Relaxed structures from a DFT study of H2S adsorbed on bare rutile GeO2(110)

They can include metastable forms and reference structures, such as a clean host or a free molecule. Learned potentials proposed many of the starting structures, and made any amorphous part.

A slab (Ge48H2O96S), relaxed in r2SCAN+rVV10 with the first 72 atoms held:
147
Lattice="10.6193 0 0 3.3333 10.0826 0 0 0 29" pbc="T T F"
O 6.471 0.84 5
O 8.796 2.521 5
O 11.121 4.201 5
O 2.828 5.881 5
O 5.153 7.562 5
O 7.479 9.242 5
Ge 5.308 0 6.067
Ge 7.633 1.681 6.067
Ge 9.959 3.361 6.067
Ge 12.284 5.041 6.067
Ge 3.99 6.722 6.067
Ge 6.316 8.402 6.067
O 8.778 0.096 6.162
O 4.163 1.584 6.163
O 11.103 1.776 6.162
O 6.489 3.264 6.163
O 2.809 3.457 6.162
O 8.814 4.944 6.163
O 5.135 5.137 6.162
O 11.139 6.625 6.163
O 7.46 6.818 6.162
O 2.846 8.305 6.163
O 9.786 8.498 6.162
O 5.171 9.986 6.163
Ge 10.618 0 6.459
Ge 2.324 1.68 6.459
Ge 4.649 3.361 6.459
Ge 6.975 5.041 6.459
Ge 9.3 6.722 6.459
Ge 11.626 8.402 6.459
O 6.47 0.84 7.44
O 8.796 2.52 7.44
O 11.121 4.2 7.44
O 2.827 5.881 7.44
O 5.153 7.561 7.44
O 7.478 9.242 7.44
O 10.617 0 8.256
O 2.323 1.68 8.256
O 4.649 3.361 8.256
O 6.974 5.041 8.256
O 9.299 6.722 8.256
O 11.625 8.402 8.256
Ge 6.47 0.84 9.282
Ge 8.795 2.52 9.282
Ge 11.121 4.2 9.282
Ge 2.827 5.881 9.282
Ge 5.152 7.561 9.282
Ge 7.478 9.242 9.282
O 8.347 0.692 9.391
O 4.593 0.988 9.39
O 10.672 2.372 9.391
O 6.918 2.668 9.39
O 2.378 4.053 9.391
O 9.244 4.349 9.39
O 4.704 5.733 9.391
O 11.569 6.029 9.39
O 7.029 7.413 9.391
O 3.276 7.71 9.39
O 9.355 9.094 9.391
O 5.601 9.39 9.39
Ge 1.161 0.84 9.512
Ge 3.486 2.52 9.512
Ge 5.811 4.201 9.512
Ge 8.137 5.881 9.512
Ge 10.462 7.562 9.512
Ge 12.788 9.242 9.512
O 10.617 -0.001 10.677
O 2.323 1.68 10.677
O 4.649 3.36 10.677
O 6.974 5.041 10.677
O 9.3 6.721 10.677
O 11.625 8.402 10.677
O 6.472 0.837 11.243
O 8.795 2.52 11.249
O 11.122 4.197 11.244
O 2.844 5.902 11.255
O 5.15 7.565 11.275
O 7.452 9.232 11.254
Ge 7.628 1.683 12.411
Ge 9.957 3.366 12.412
Ge 1.674 5.048 12.388
Ge 8.629 10.075 12.388
O 8.743 0.153 12.539
O 4.201 1.536 12.525
O 11.06 1.827 12.539
O 6.526 3.209 12.534
O 2.774 3.509 12.52
O 8.853 4.891 12.534
O 5.103 5.179 12.547
O 11.174 6.573 12.524
Ge 4.018 6.739 12.482
O 7.43 6.861 12.548
Ge 6.291 8.379 12.483
O 9.746 8.548 12.519
Ge 10.616 0.001 12.633
Ge 2.326 1.686 12.613
Ge 4.649 3.361 12.642
Ge 6.973 5.042 12.648
Ge 9.3 6.72 12.642
O 2.876 8.27 12.56
Ge 11.618 8.401 12.611
O 5.194 9.945 12.561
O 6.473 0.837 13.663
O 8.795 2.521 13.669
O 11.122 4.196 13.664
O 2.808 5.864 13.652
O 7.497 9.261 13.651
O 5.152 7.559 13.758
O 10.599 0.027 14.521
O 2.328 1.722 14.455
O 4.651 3.348 14.49
O 6.986 5.018 14.489
O 9.317 6.708 14.487
O 11.58 8.411 14.452
Ge 2.807 5.882 15.434
Ge 7.487 9.256 15.435
Ge 6.477 0.84 15.456
Ge 8.793 2.522 15.458
Ge 11.116 4.193 15.457
Ge 1.227 0.872 15.74
O 4.61 5.747 15.733
O 7.048 7.498 15.68
O 3.237 7.661 15.659
Ge 12.733 9.187 15.736
O 5.663 9.41 15.678
O 8.335 0.732 15.761
O 4.64 0.947 15.753
O 10.636 2.393 15.764
O 6.966 2.604 15.78
O 2.328 4.099 15.763
Ge 5.795 4.217 15.847
O 9.288 4.282 15.78
Ge 8.119 5.906 15.85
O 11.592 5.971 15.755
Ge 5.156 7.558 15.803
O 9.326 9.155 15.761
Ge 3.505 2.537 15.867
Ge 10.437 7.546 15.865
O 2.313 1.685 16.906
O 4.662 3.359 16.942
O 6.948 5.072 16.915
O 9.294 6.707 16.939
O 11.622 8.408 16.902
O 3.332 10.069 16.932
H 3.771 9.431 17.559
S 5.141 7.813 18.075
H 4.435 6.702 18.345

A slab (Ge48H2O96S), relaxed in r2SCAN+rVV10 with the first 72 atoms held:
147
Lattice="10.6193 0 0 3.3333 10.0826 0 0 0 29" pbc="T T F"
O 6.471 0.84 5
O 8.796 2.521 5
O 11.121 4.201 5
O 2.828 5.881 5
O 5.153 7.562 5
O 7.479 9.242 5
Ge 5.308 0 6.067
Ge 7.633 1.681 6.067
Ge 9.959 3.361 6.067
Ge 12.284 5.041 6.067
Ge 3.99 6.722 6.067
Ge 6.316 8.402 6.067
O 8.778 0.096 6.162
O 4.163 1.584 6.163
O 11.103 1.776 6.162
O 6.489 3.264 6.163
O 2.809 3.457 6.162
O 8.814 4.944 6.163
O 5.135 5.137 6.162
O 11.139 6.625 6.163
O 7.46 6.818 6.162
O 2.846 8.305 6.163
O 9.786 8.498 6.162
O 5.171 9.986 6.163
Ge 10.618 0 6.459
Ge 2.324 1.68 6.459
Ge 4.649 3.361 6.459
Ge 6.975 5.041 6.459
Ge 9.3 6.722 6.459
Ge 11.626 8.402 6.459
O 6.47 0.84 7.44
O 8.796 2.52 7.44
O 11.121 4.2 7.44
O 2.827 5.881 7.44
O 5.153 7.561 7.44
O 7.478 9.242 7.44
O 10.617 0 8.256
O 2.323 1.68 8.256
O 4.649 3.361 8.256
O 6.974 5.041 8.256
O 9.299 6.722 8.256
O 11.625 8.402 8.256
Ge 6.47 0.84 9.282
Ge 8.795 2.52 9.282
Ge 11.121 4.2 9.282
Ge 2.827 5.881 9.282
Ge 5.152 7.561 9.282
Ge 7.478 9.242 9.282
O 8.347 0.692 9.391
O 4.593 0.988 9.39
O 10.672 2.372 9.391
O 6.918 2.668 9.39
O 2.378 4.053 9.391
O 9.244 4.349 9.39
O 4.704 5.733 9.391
O 11.569 6.029 9.39
O 7.029 7.413 9.391
O 3.276 7.71 9.39
O 9.355 9.094 9.391
O 5.601 9.39 9.39
Ge 1.161 0.84 9.512
Ge 3.486 2.52 9.512
Ge 5.811 4.201 9.512
Ge 8.137 5.881 9.512
Ge 10.462 7.562 9.512
Ge 12.788 9.242 9.512
O 10.617 -0.001 10.677
O 2.323 1.68 10.677
O 4.649 3.36 10.677
O 6.974 5.041 10.677
O 9.3 6.721 10.677
O 11.625 8.402 10.677
O 2.83 5.879 11.243
O 5.152 7.562 11.249
O 7.479 9.239 11.243
O 6.487 0.862 11.255
O 8.792 2.524 11.275
O 11.095 4.191 11.255
Ge 5.317 0.008 12.388
Ge 12.273 5.034 12.388
Ge 3.985 6.725 12.412
Ge 6.314 8.407 12.411
O 8.746 0.138 12.548
O 4.195 1.533 12.526
Ge 7.662 1.696 12.483
O 11.073 1.82 12.547
Ge 9.932 3.339 12.482
O 2.77 3.507 12.519
O 5.1 5.194 12.539
O 11.177 6.576 12.524
O 7.416 6.868 12.539
O 2.884 8.251 12.534
O 9.751 8.552 12.519
O 5.211 9.933 12.534
Ge 10.616 0.001 12.648
Ge 2.322 1.68 12.642
O 6.519 3.229 12.561
Ge 4.642 3.36 12.613
O 8.838 4.904 12.56
Ge 6.973 5.043 12.633
Ge 9.302 6.728 12.611
Ge 11.626 8.401 12.642
O 6.446 0.828 13.651
O 11.143 4.213 13.652
O 2.831 5.878 13.664
O 5.152 7.562 13.669
O 7.479 9.238 13.663
O 8.798 2.52 13.758
O 2.334 1.674 14.49
O 4.607 3.369 14.454
O 6.953 5.067 14.521
O 9.305 6.767 14.452
O 11.631 8.381 14.487
O 3.348 10.064 14.489
Ge 6.454 0.836 15.435
Ge 11.126 4.22 15.434
Ge 2.835 5.883 15.457
Ge 5.151 7.565 15.458
Ge 7.475 9.236 15.456
O 8.261 0.701 15.68
O 10.688 2.466 15.733
O 6.879 2.616 15.678
Ge 5.759 4.148 15.74
O 9.302 4.37 15.659
Ge 8.206 5.916 15.736
Ge 1.149 0.86 15.847
O 4.616 0.931 15.753
Ge 8.798 2.516 15.803
O 2.349 4.115 15.763
O 4.695 5.775 15.764
O 11.617 5.99 15.754
O 6.994 7.438 15.761
O 3.325 7.648 15.78
O 9.306 9.141 15.761
O 5.647 9.325 15.779
Ge 12.769 9.267 15.85
Ge 3.464 2.508 15.868
Ge 10.484 7.58 15.866
O 10.595 0.034 16.915
O 2.32 1.667 16.942
O 4.646 3.372 16.906
O 6.986 5.036 16.932
O 9.294 6.726 16.902
O 11.64 8.403 16.939
H 7.453 4.42 17.56
S 8.559 2.611 18.075
H 9.836 2.927 18.346

A slab (Ge48H2O96S), relaxed in r2SCAN+rVV10 with the first 72 atoms held:
147
Lattice="10.6193 0 0 3.3333 10.0826 0 0 0 29" pbc="T T F"
O 6.471 0.84 5
O 8.796 2.521 5
O 11.121 4.201 5
O 2.828 5.881 5
O 5.153 7.562 5
O 7.479 9.242 5
Ge 5.308 0 6.067
Ge 7.633 1.681 6.067
Ge 9.959 3.361 6.067
Ge 12.284 5.041 6.067
Ge 3.99 6.722 6.067
Ge 6.316 8.402 6.067
O 8.778 0.096 6.162
O 4.163 1.584 6.163
O 11.103 1.776 6.162
O 6.489 3.264 6.163
O 2.809 3.457 6.162
O 8.814 4.944 6.163
O 5.135 5.137 6.162
O 11.139 6.625 6.163
O 7.46 6.818 6.162
O 2.846 8.305 6.163
O 9.786 8.498 6.162
O 5.171 9.986 6.163
Ge 10.618 0 6.459
Ge 2.324 1.68 6.459
Ge 4.649 3.361 6.459
Ge 6.975 5.041 6.459
Ge 9.3 6.722 6.459
Ge 11.626 8.402 6.459
O 6.47 0.84 7.44
O 8.796 2.52 7.44
O 11.121 4.2 7.44
O 2.827 5.881 7.44
O 5.153 7.561 7.44
O 7.478 9.242 7.44
O 10.617 0 8.256
O 2.323 1.68 8.256
O 4.649 3.361 8.256
O 6.974 5.041 8.256
O 9.299 6.722 8.256
O 11.625 8.402 8.256
Ge 6.47 0.84 9.282
Ge 8.795 2.52 9.282
Ge 11.121 4.2 9.282
Ge 2.827 5.881 9.282
Ge 5.152 7.561 9.282
Ge 7.478 9.242 9.282
O 8.347 0.692 9.391
O 4.593 0.988 9.39
O 10.672 2.372 9.391
O 6.918 2.668 9.39
O 2.378 4.053 9.391
O 9.244 4.349 9.39
O 4.704 5.733 9.391
O 11.569 6.029 9.39
O 7.029 7.413 9.391
O 3.276 7.71 9.39
O 9.355 9.094 9.391
O 5.601 9.39 9.39
Ge 1.161 0.84 9.512
Ge 3.486 2.52 9.512
Ge 5.811 4.201 9.512
Ge 8.137 5.881 9.512
Ge 10.462 7.562 9.512
Ge 12.788 9.242 9.512
O 10.617 -0.001 10.677
O 2.323 1.68 10.677
O 4.649 3.36 10.677
O 6.974 5.041 10.677
O 9.3 6.721 10.677
O 11.625 8.402 10.677
O 6.467 0.843 11.243
O 5.151 7.565 11.243
O 7.478 9.242 11.248
O 8.821 2.53 11.255
O 11.123 4.198 11.275
O 2.81 5.86 11.254
Ge 7.643 1.688 12.388
Ge 3.98 6.713 12.388
Ge 6.316 8.396 12.411
Ge 8.645 10.079 12.411
O 8.739 0.146 12.524
O 4.197 1.527 12.539
O 6.527 3.214 12.52
Ge 9.984 3.382 12.482
O 8.843 4.901 12.547
Ge 12.254 5.025 12.483
O 5.101 5.188 12.525
O 11.17 6.584 12.548
O 7.42 6.871 12.533
O 2.88 8.252 12.519
O 9.746 8.553 12.533
O 5.214 9.935 12.539
Ge 2.324 1.679 12.633
O 11.079 1.817 12.56
Ge 4.655 3.361 12.612
O 2.778 3.492 12.56
Ge 6.975 5.041 12.641
Ge 9.3 6.72 12.648
Ge 11.624 8.403 12.642
Ge 13.948 10.076 12.611
O 6.466 0.843 13.664
O 8.774 2.508 13.652
O 2.852 5.893 13.651
O 5.151 7.566 13.663
O 7.478 9.242 13.669
O 11.118 4.201 13.757
O 2.344 1.654 14.52
O 4.69 3.352 14.454
O 6.963 5.048 14.489
O 9.282 6.74 14.489
O 11.618 8.423 14.487
O 3.325 10.037 14.451
Ge 8.79 2.501 15.434
Ge 2.843 5.885 15.435
Ge 6.462 0.838 15.457
Ge 5.155 7.568 15.456
Ge 7.479 9.239 15.458
Ge 1.091 0.806 15.735
O 10.614 2.352 15.659
Ge 3.538 2.573 15.739
O 2.417 4.106 15.678
O 9.228 4.256 15.732
O 11.655 6.02 15.678
O 8.299 0.732 15.754
O 4.602 0.947 15.764
O 6.947 2.606 15.763
Ge 11.118 4.205 15.803
O 4.68 5.79 15.752
Ge 8.148 5.861 15.847
O 6.983 7.479 15.779
Ge 10.48 7.537 15.849
O 3.324 7.663 15.761
O 9.305 9.156 15.779
O 5.636 9.366 15.761
Ge 5.833 4.214 15.867
Ge 12.765 9.223 15.865
O 2.311 1.685 16.931
O 4.651 3.35 16.905
O 6.977 5.054 16.941
O 9.321 6.687 16.914
O 11.61 8.401 16.939
O 3.336 10.078 16.902
H 1.846 2.301 17.56
S 11.357 4.114 18.074
H 10.076 3.815 18.348

A slab (Ge48H2O96S), relaxed in r2SCAN+rVV10 with the first 72 atoms held:
147
Lattice="10.6193 0 0 3.3333 10.0826 0 0 0 29" pbc="T T F"
O 6.471 0.84 5
O 8.796 2.521 5
O 11.121 4.201 5
O 2.828 5.881 5
O 5.153 7.562 5
O 7.479 9.242 5
Ge 5.308 0 6.067
Ge 7.633 1.681 6.067
Ge 9.959 3.361 6.067
Ge 12.284 5.041 6.067
Ge 3.99 6.722 6.067
Ge 6.316 8.402 6.067
O 8.778 0.096 6.162
O 4.163 1.584 6.163
O 11.103 1.776 6.162
O 6.489 3.264 6.163
O 2.809 3.457 6.162
O 8.814 4.944 6.163
O 5.135 5.137 6.162
O 11.139 6.625 6.163
O 7.46 6.818 6.162
O 2.846 8.305 6.163
O 9.786 8.498 6.162
O 5.171 9.986 6.163
Ge 10.618 0 6.459
Ge 2.324 1.68 6.459
Ge 4.649 3.361 6.459
Ge 6.975 5.041 6.459
Ge 9.3 6.722 6.459
Ge 11.626 8.402 6.459
O 6.47 0.84 7.44
O 8.796 2.52 7.44
O 11.121 4.2 7.44
O 2.827 5.881 7.44
O 5.153 7.561 7.44
O 7.478 9.242 7.44
O 10.617 0 8.256
O 2.323 1.68 8.256
O 4.649 3.361 8.256
O 6.974 5.041 8.256
O 9.299 6.722 8.256
O 11.625 8.402 8.256
Ge 6.47 0.84 9.282
Ge 8.795 2.52 9.282
Ge 11.121 4.2 9.282
Ge 2.827 5.881 9.282
Ge 5.152 7.561 9.282
Ge 7.478 9.242 9.282
O 8.347 0.692 9.391
O 4.593 0.988 9.39
O 10.672 2.372 9.391
O 6.918 2.668 9.39
O 2.378 4.053 9.391
O 9.244 4.349 9.39
O 4.704 5.733 9.391
O 11.569 6.029 9.39
O 7.029 7.413 9.391
O 3.276 7.71 9.39
O 9.355 9.094 9.391
O 5.601 9.39 9.39
Ge 1.161 0.84 9.512
Ge 3.486 2.52 9.512
Ge 5.811 4.201 9.512
Ge 8.137 5.881 9.512
Ge 10.462 7.562 9.512
Ge 12.788 9.242 9.512
O 10.617 -0.001 10.677
O 2.323 1.68 10.677
O 4.649 3.36 10.677
O 6.974 5.041 10.677
O 9.3 6.721 10.677
O 11.625 8.402 10.677
O 2.825 5.885 11.243
O 5.152 7.562 11.249
O 7.475 9.245 11.244
O 6.495 0.85 11.255
O 8.798 2.518 11.275
O 11.103 4.179 11.255
Ge 5.318 0.007 12.388
Ge 12.273 5.033 12.388
Ge 3.991 6.716 12.412
Ge 6.32 8.399 12.412
O 4.201 1.534 12.519
Ge 7.658 1.702 12.482
O 6.518 3.221 12.547
Ge 9.929 3.344 12.484
O 2.776 3.508 12.526
O 8.845 4.903 12.548
O 5.094 5.191 12.534
O 11.174 6.572 12.519
O 7.421 6.872 12.534
O 2.888 8.255 12.539
O 9.747 8.548 12.524
O 5.205 9.929 12.539
O 8.753 0.136 12.561
Ge 2.329 1.681 12.613
O 11.071 1.812 12.561
Ge 4.649 3.361 12.641
Ge 6.975 5.04 12.648
Ge 9.298 6.722 12.642
Ge 11.622 8.395 12.612
Ge 3.332 10.081 12.632
O 6.448 0.828 13.653
O 11.145 4.213 13.651
O 2.825 5.886 13.663
O 5.152 7.561 13.669
O 7.474 9.245 13.664
O 8.793 2.521 13.758
O 2.365 1.671 14.454
O 4.638 3.367 14.49
O 6.957 5.059 14.489
O 9.293 6.742 14.487
O 11.62 8.357 14.452
O 3.352 10.056 14.521
Ge 6.465 0.821 15.435
Ge 11.137 4.205 15.435
Ge 2.829 5.888 15.456
Ge 5.154 7.559 15.458
Ge 7.469 9.24 15.457
O 8.289 0.671 15.66
Ge 1.213 0.892 15.739
O 10.711 2.425 15.677
O 6.903 2.575 15.734
O 9.33 4.34 15.68
Ge 12.718 9.208 15.736
O 4.622 0.926 15.764
Ge 8.793 2.524 15.804
O 2.355 4.11 15.752
Ge 5.822 4.181 15.848
O 4.658 5.798 15.779
Ge 8.155 5.857 15.85
O 11.618 5.983 15.761
O 6.98 7.476 15.779
O 3.31 7.686 15.762
O 9.307 9.134 15.754
O 5.61 9.349 15.765
Ge 3.507 2.534 15.867
Ge 10.44 7.543 15.866
O 10.605 0.005 16.932
O 2.325 1.67 16.905
O 4.651 3.374 16.942
O 6.995 5.008 16.915
O 9.284 6.72 16.939
O 11.63 8.398 16.903
H 10.139 0.622 17.56
S 9.034 2.432 18.076
H 7.757 2.119 18.348

A slab (Ge48H2O96S), relaxed in r2SCAN+rVV10 with the first 72 atoms held:
147
Lattice="10.6193 0 0 3.3333 10.0826 0 0 0 29" pbc="T T F"
O 6.471 0.84 5
O 8.796 2.521 5
O 11.121 4.201 5
O 2.828 5.881 5
O 5.153 7.562 5
O 7.479 9.242 5
Ge 5.308 0 6.067
Ge 7.633 1.681 6.067
Ge 9.959 3.361 6.067
Ge 12.284 5.041 6.067
Ge 3.99 6.722 6.067
Ge 6.316 8.402 6.067
O 8.778 0.096 6.162
O 4.163 1.584 6.163
O 11.103 1.776 6.162
O 6.489 3.264 6.163
O 2.809 3.457 6.162
O 8.814 4.944 6.163
O 5.135 5.137 6.162
O 11.139 6.625 6.163
O 7.46 6.818 6.162
O 2.846 8.305 6.163
O 9.786 8.498 6.162
O 5.171 9.986 6.163
Ge 10.618 0 6.459
Ge 2.324 1.68 6.459
Ge 4.649 3.361 6.459
Ge 6.975 5.041 6.459
Ge 9.3 6.722 6.459
Ge 11.626 8.402 6.459
O 6.47 0.84 7.44
O 8.796 2.52 7.44
O 11.121 4.2 7.44
O 2.827 5.881 7.44
O 5.153 7.561 7.44
O 7.478 9.242 7.44
O 10.617 0 8.256
O 2.323 1.68 8.256
O 4.649 3.361 8.256
O 6.974 5.041 8.256
O 9.299 6.722 8.256
O 11.625 8.402 8.256
Ge 6.47 0.84 9.282
Ge 8.795 2.52 9.282
Ge 11.121 4.2 9.282
Ge 2.827 5.881 9.282
Ge 5.152 7.561 9.282
Ge 7.478 9.242 9.282
O 8.347 0.692 9.391
O 4.593 0.988 9.39
O 10.672 2.372 9.391
O 6.918 2.668 9.39
O 2.378 4.053 9.391
O 9.244 4.349 9.39
O 4.704 5.733 9.391
O 11.569 6.029 9.39
O 7.029 7.413 9.391
O 3.276 7.71 9.39
O 9.355 9.094 9.391
O 5.601 9.39 9.39
Ge 1.161 0.84 9.512
Ge 3.486 2.52 9.512
Ge 5.811 4.201 9.512
Ge 8.137 5.881 9.512
Ge 10.462 7.562 9.512
Ge 12.788 9.242 9.512
O 10.617 -0.001 10.677
O 2.323 1.68 10.677
O 4.649 3.36 10.677
O 6.974 5.041 10.677
O 9.3 6.721 10.677
O 11.625 8.402 10.677
O 6.467 0.843 11.243
O 5.15 7.565 11.243
O 7.477 9.243 11.249
O 8.82 2.531 11.255
O 11.123 4.198 11.275
O 2.809 5.86 11.254
Ge 7.643 1.688 12.388
Ge 3.979 6.713 12.388
Ge 6.316 8.396 12.411
Ge 8.645 10.079 12.412
O 8.739 0.146 12.524
O 4.197 1.527 12.539
O 6.527 3.215 12.52
Ge 9.983 3.382 12.482
O 8.843 4.902 12.547
Ge 12.254 5.025 12.483
O 5.101 5.188 12.525
O 11.17 6.584 12.548
O 7.42 6.871 12.533
O 2.879 8.252 12.519
O 9.746 8.553 12.533
O 5.214 9.936 12.539
Ge 2.324 1.679 12.633
O 11.079 1.817 12.56
Ge 4.655 3.362 12.613
O 2.777 3.493 12.56
Ge 6.975 5.041 12.641
Ge 9.3 6.72 12.648
Ge 11.623 8.403 12.642
Ge 13.947 10.076 12.611
O 6.466 0.843 13.664
O 8.774 2.508 13.652
O 2.852 5.893 13.651
O 5.151 7.566 13.663
O 7.478 9.242 13.669
O 11.118 4.201 13.758
O 2.343 1.655 14.521
O 4.69 3.353 14.454
O 6.962 5.048 14.489
O 9.281 6.741 14.488
O 11.617 8.424 14.487
O 3.325 10.038 14.451
Ge 8.79 2.501 15.434
Ge 2.843 5.885 15.435
Ge 6.461 0.838 15.457
Ge 5.154 7.569 15.456
Ge 7.479 9.24 15.458
Ge 1.09 0.806 15.736
O 10.614 2.352 15.659
Ge 3.537 2.574 15.739
O 2.417 4.106 15.679
O 9.227 4.256 15.732
O 11.655 6.021 15.678
O 8.299 0.732 15.755
O 4.602 0.947 15.763
O 6.947 2.606 15.762
Ge 11.118 4.206 15.803
O 4.68 5.791 15.753
Ge 8.147 5.861 15.847
O 6.983 7.479 15.78
Ge 10.48 7.537 15.849
O 3.324 7.663 15.76
O 9.304 9.157 15.78
O 5.635 9.367 15.761
Ge 5.833 4.214 15.867
Ge 12.765 9.224 15.865
O 2.311 1.686 16.932
O 4.651 3.35 16.906
O 6.977 5.055 16.941
O 9.321 6.687 16.914
O 11.61 8.401 16.939
O 3.336 10.078 16.902
H 1.844 2.3 17.56
S 11.356 4.114 18.075
H 10.075 3.813 18.346

A slab (Ge48H2O96S), relaxed in r2SCAN+rVV10 with the first 72 atoms held:
147
Lattice="10.6193 0 0 3.3333 10.0826 0 0 0 29" pbc="T T F"
O 6.471 0.84 5
O 8.796 2.521 5
O 11.121 4.201 5
O 2.828 5.881 5
O 5.153 7.562 5
O 7.479 9.242 5
Ge 5.308 0 6.067
Ge 7.633 1.681 6.067
Ge 9.959 3.361 6.067
Ge 12.284 5.041 6.067
Ge 3.99 6.722 6.067
Ge 6.316 8.402 6.067
O 8.778 0.096 6.162
O 4.163 1.584 6.163
O 11.103 1.776 6.162
O 6.489 3.264 6.163
O 2.809 3.457 6.162
O 8.814 4.944 6.163
O 5.135 5.137 6.162
O 11.139 6.625 6.163
O 7.46 6.818 6.162
O 2.846 8.305 6.163
O 9.786 8.498 6.162
O 5.171 9.986 6.163
Ge 10.618 0 6.459
Ge 2.324 1.68 6.459
Ge 4.649 3.361 6.459
Ge 6.975 5.041 6.459
Ge 9.3 6.722 6.459
Ge 11.626 8.402 6.459
O 6.47 0.84 7.44
O 8.796 2.52 7.44
O 11.121 4.2 7.44
O 2.827 5.881 7.44
O 5.153 7.561 7.44
O 7.478 9.242 7.44
O 10.617 0 8.256
O 2.323 1.68 8.256
O 4.649 3.361 8.256
O 6.974 5.041 8.256
O 9.299 6.722 8.256
O 11.625 8.402 8.256
Ge 6.47 0.84 9.282
Ge 8.795 2.52 9.282
Ge 11.121 4.2 9.282
Ge 2.827 5.881 9.282
Ge 5.152 7.561 9.282
Ge 7.478 9.242 9.282
O 8.347 0.692 9.391
O 4.593 0.988 9.39
O 10.672 2.372 9.391
O 6.918 2.668 9.39
O 2.378 4.053 9.391
O 9.244 4.349 9.39
O 4.704 5.733 9.391
O 11.569 6.029 9.39
O 7.029 7.413 9.391
O 3.276 7.71 9.39
O 9.355 9.094 9.391
O 5.601 9.39 9.39
Ge 1.161 0.84 9.512
Ge 3.486 2.52 9.512
Ge 5.811 4.201 9.512
Ge 8.137 5.881 9.512
Ge 10.462 7.562 9.512
Ge 12.788 9.242 9.512
O 10.617 -0.001 10.677
O 2.323 1.68 10.677
O 4.649 3.36 10.677
O 6.974 5.041 10.677
O 9.3 6.721 10.677
O 11.625 8.402 10.677
O 2.829 5.879 11.243
O 5.152 7.562 11.249
O 7.479 9.239 11.243
O 6.487 0.861 11.255
O 8.793 2.524 11.275
O 11.095 4.191 11.255
Ge 5.317 0.007 12.388
Ge 12.272 5.035 12.387
Ge 3.985 6.725 12.411
Ge 6.313 8.407 12.411
O 8.745 0.138 12.546
O 4.197 1.532 12.524
Ge 7.661 1.698 12.482
O 11.073 1.82 12.548
Ge 9.933 3.338 12.483
O 2.769 3.507 12.518
O 5.1 5.195 12.538
O 11.177 6.578 12.526
O 7.417 6.869 12.539
O 2.882 8.251 12.534
O 9.75 8.551 12.519
O 5.21 9.932 12.534
Ge 10.616 0.001 12.648
Ge 2.323 1.679 12.642
O 6.518 3.229 12.56
Ge 4.641 3.36 12.611
O 8.837 4.904 12.561
Ge 6.973 5.043 12.632
Ge 9.302 6.727 12.612
Ge 11.625 8.403 12.641
O 6.451 0.823 13.652
O 11.139 4.221 13.651
O 2.83 5.879 13.663
O 5.152 7.562 13.669
O 7.479 9.237 13.664
O 8.795 2.518 13.758
O 2.34 1.668 14.487
O 4.604 3.37 14.451
O 6.955 5.069 14.52
O 9.304 6.764 14.454
O 11.627 8.39 14.489
O 3.343 10.06 14.489
Ge 6.449 0.841 15.434
Ge 11.129 4.216 15.435
Ge 2.833 5.882 15.456
Ge 5.15 7.564 15.458
Ge 7.473 9.235 15.457
O 8.253 0.707 15.733
O 10.69 2.458 15.679
O 6.88 2.621 15.659
Ge 5.756 4.146 15.735
O 9.306 4.37 15.678
Ge 8.202 5.915 15.739
Ge 1.142 0.866 15.85
O 4.615 0.931 15.754
Ge 8.798 2.518 15.803
O 2.349 4.114 15.761
O 4.692 5.774 15.761
O 11.616 5.989 15.752
O 6.992 7.436 15.764
O 3.323 7.646 15.779
O 9.304 9.142 15.763
O 5.644 9.324 15.779
Ge 12.771 9.259 15.847
Ge 3.461 2.506 15.865
Ge 10.481 7.579 15.867
O 10.59 0.032 16.915
O 2.317 1.667 16.939
O 4.646 3.368 16.902
O 6.974 5.029 16.931
O 9.289 6.727 16.906
O 11.638 8.401 16.941
H 7.412 4.393 17.56
S 8.784 2.775 18.075
H 8.094 1.656 18.349
